Relaxed structures: CaInClBr2

Films of CaInClBr2 were cut with (100) or (110) faces. Each has the bulk's composition, and bare surfaces. Indices refer to the conventional cell of the ordered crystal (Cmcm). The in-plane lattice was held at the bulk's, and all atoms relaxed.

CaInClBr2 (Cmcm), relaxed in PBEsol:
{"group": "Cmcm", "cell": {"a": 4.195, "b": 14.005, "c": 10.15}, "sites": [["Br", "8f", 0, 0.3644, 0.0512], ["Ca", "4a", 0, 0, 0], ["Cl", "4c", 0, 0.0678, 0.25], ["In", "4c", 0, 0.2714, 0.75]]}

CaInClBr2 (Cmcm), relaxed in r2SCAN:
{"group": "Cmcm", "cell": {"a": 4.244, "b": 14.331, "c": 10.323}, "sites": [["Br", "8f", 0, 0.3665, 0.0495], ["Ca", "4a", 0, 0, 0], ["Cl", "4c", 0, 0.0651, 0.25], ["In", "4c", 0, 0.2757, 0.75]]}

The (100) surface of CaInClBr2 (Cmcm), 8.5 Å film, relaxed in HSE06:
40
Lattice="14.566 0 0 0 10.3541 0 0 0 19.3705" pbc="T T F"
Cl 6.926 2.589 6.084
Cl 7.64 7.766 6.084
Br 2.116 0.445 6.443
Br 2.116 4.732 6.443
Br 12.45 5.622 6.443
Br 12.45 9.909 6.443
In 11.429 2.589 6.702
In 3.137 7.766 6.702
Ca 7.283 0 6.924
Ca 7.283 5.177 6.924
In 3.563 2.589 8.07
In 11.003 7.766 8.07
Ca 0 0 8.293
Ca 0 5.177 8.293
Cl 13.683 2.589 8.428
Cl 0.883 7.766 8.428
Br 9.19 0.53 8.828
Br 9.19 4.647 8.828
Br 5.376 5.707 8.828
Br 5.376 9.824 8.828
Br 1.907 0.53 10.542
Br 1.907 4.647 10.542
Br 12.659 5.707 10.542
Br 12.659 9.824 10.542
Cl 6.4 2.589 10.942
Cl 8.166 7.766 10.942
Ca 7.283 0 11.078
Ca 7.283 5.177 11.078
In 10.846 2.589 11.3
In 3.72 7.766 11.3
Ca 0 0 12.447
Ca 0 5.177 12.447
In 4.146 2.589 12.669
In 10.42 7.766 12.669
Br 9.399 0.445 12.928
Br 9.399 4.732 12.928
Br 5.167 5.622 12.928
Br 5.167 9.909 12.928
Cl 14.209 2.589 13.287
Cl 0.357 7.766 13.287

The (100) surface of CaInClBr2 (Cmcm), 8.5 Å film, relaxed in PBEsol:
40
Lattice="14.0037 0 0 0 10.1515 0 0 0 19.3705" pbc="T T F"
Cl 6.574 2.538 6.191
Cl 7.429 7.614 6.191
Br 2.127 0.438 6.488
Br 2.127 4.638 6.488
Br 11.877 5.514 6.488
Br 11.877 9.714 6.488
In 10.841 2.538 6.826
In 3.163 7.614 6.826
Ca 7.002 0 6.994
Ca 7.002 5.076 6.994
In 3.533 2.538 8.17
In 10.471 7.614 8.17
Ca 0 0 8.265
Ca 0 5.076 8.265
Cl 13.081 2.538 8.528
Cl 0.923 7.614 8.528
Br 8.88 0.573 8.884
Br 8.88 4.503 8.884
Br 5.124 5.649 8.884
Br 5.124 9.578 8.884
Br 1.878 0.573 10.487
Br 1.878 4.503 10.487
Br 12.126 5.649 10.487
Br 12.126 9.578 10.487
Cl 6.079 2.538 10.843
Cl 7.925 7.614 10.843
Ca 7.002 0 11.105
Ca 7.002 5.076 11.105
In 10.535 2.538 11.2
In 3.469 7.614 11.2
Ca 0 0 12.376
Ca 0 5.076 12.376
In 3.839 2.538 12.545
In 10.164 7.614 12.545
Br 9.129 0.438 12.883
Br 9.129 4.638 12.883
Br 4.875 5.514 12.883
Br 4.875 9.714 12.883
Cl 13.576 2.538 13.179
Cl 0.428 7.614 13.179

The (100) surface of CaInClBr2 (Cmcm), 8.5 Å film, relaxed in r2SCAN:
40
Lattice="14.3306 0 0 0 10.3222 0 0 0 19.3705" pbc="T T F"
Cl 6.75 2.581 6.14
Cl 7.581 7.742 6.14
Br 2.121 0.465 6.473
Br 2.121 4.696 6.473
Br 12.209 5.626 6.473
Br 12.209 9.858 6.473
In 11.185 2.581 6.741
In 3.146 7.742 6.741
Ca 7.165 0 6.933
Ca 7.165 5.161 6.933
In 3.558 2.581 8.122
In 10.773 7.742 8.122
Ca 0 0 8.296
Ca 0 5.161 8.296
Cl 13.418 2.581 8.451
Cl 0.913 7.742 8.451
Br 9.059 0.57 8.842
Br 9.059 4.591 8.842
Br 5.272 5.731 8.842
Br 5.272 9.752 8.842
Br 1.893 0.57 10.529
Br 1.893 4.591 10.529
Br 12.437 5.731 10.529
Br 12.437 9.752 10.529
Cl 6.253 2.581 10.919
Cl 8.078 7.742 10.919
Ca 7.165 0 11.075
Ca 7.165 5.161 11.075
In 10.723 2.581 11.249
In 3.607 7.742 11.249
Ca 0 0 12.438
Ca 0 5.161 12.438
In 4.019 2.581 12.63
In 10.311 7.742 12.63
Br 9.287 0.465 12.897
Br 9.287 4.696 12.897
Br 5.044 5.626 12.897
Br 5.044 9.858 12.897
Cl 13.915 2.581 13.23
Cl 0.416 7.742 13.23

The (110) surface of CaInClBr2 (Cmcm), 12.2 Å film, relaxed in HSE06:
30
Lattice="10.3541 0 0 0 7.5914 0 0 0 24.1005" pbc="T T F"
Br 0.374 6.449 6.504
Br 4.803 6.449 6.504
In 7.766 5.424 6.922
Cl 2.589 2.122 7.445
Cl 7.766 0.585 8.022
Ca 0.136 1.146 8.09
Ca 5.041 1.146 8.09
In 2.589 5.038 8.479
Br 5.665 3.624 9.398
Br 9.866 3.624 9.398
Br 0.563 0.005 10.652
Br 4.614 0.005 10.652
In 7.766 6.452 11.049
Cl 2.589 3.441 11.82
Ca 0 2.508 12.05
Ca 5.177 2.508 12.05
Cl 7.766 1.575 12.28
In 2.589 6.155 13.052
Br 5.74 5.011 13.449
Br 9.791 5.011 13.449
Br 0.488 1.392 14.703
Br 4.689 1.392 14.703
In 7.766 7.57 15.622
Ca 5.313 3.87 16.01
Ca 10.218 3.87 16.01
Cl 2.589 4.431 16.078
Cl 7.766 2.894 16.655
In 2.589 7.183 17.179
Br 5.551 6.158 17.596
Br 9.98 6.158 17.596

The (110) surface of CaInClBr2 (Cmcm), 12.2 Å film, relaxed in PBEsol:
30
Lattice="10.1515 0 0 0 7.3092 0 0 0 24.1005" pbc="T T F"
Br 0.382 6.122 6.618
Br 4.694 6.122 6.618
In 7.614 5.115 7.133
Cl 2.538 2.105 7.52
Cl 7.614 0.53 8.17
Ca 0.14 1.095 8.151
Ca 4.936 1.095 8.151
In 2.538 4.901 8.656
Br 5.589 3.548 9.457
Br 9.638 3.548 9.457
Br 0.569 7.254 10.675
Br 4.506 7.254 10.675
In 7.614 6.132 11.024
Cl 2.538 3.351 11.782
Ca 0 2.415 12.05
Ca 5.076 2.415 12.05
Cl 7.614 1.478 12.319
In 2.538 6.007 13.077
Br 5.645 4.885 13.425
Br 9.582 4.885 13.425
Br 0.514 1.282 14.643
Br 4.562 1.282 14.643
In 7.614 7.238 15.444
Ca 5.216 3.734 15.949
Ca 10.012 3.734 15.949
Cl 2.538 4.3 15.93
Cl 7.614 2.724 16.581
In 2.538 7.024 16.968
Br 5.458 6.017 17.482
Br 9.77 6.017 17.482

The (110) surface of CaInClBr2 (Cmcm), 12.2 Å film, relaxed in r2SCAN:
30
Lattice="10.3222 0 0 0 7.473 0 0 0 24.1005" pbc="T T F"
Br 0.392 6.304 6.557
Br 4.769 6.304 6.557
In 7.742 5.289 6.997
Cl 2.581 2.129 7.507
Cl 7.742 0.545 8.077
Ca 0.133 1.133 8.107
Ca 5.028 1.133 8.107
In 2.581 4.998 8.577
Br 5.674 3.602 9.424
Br 9.809 3.602 9.424
Br 0.567 7.452 10.655
Br 4.594 7.452 10.655
In 7.742 6.315 11.047
Cl 2.581 3.395 11.817
Ca 0 2.469 12.05
Ca 5.161 2.469 12.05
Cl 7.742 1.543 12.283
In 2.581 6.096 13.053
Br 5.728 4.958 13.445
Br 9.755 4.958 13.445
Br 0.513 1.336 14.677
Br 4.648 1.336 14.677
In 7.742 7.413 15.523
Ca 5.294 3.805 15.994
Ca 10.189 3.805 15.994
Cl 2.581 4.393 16.023
Cl 7.742 2.809 16.594
In 2.581 7.122 17.104
Br 5.554 6.107 17.544
Br 9.93 6.107 17.544
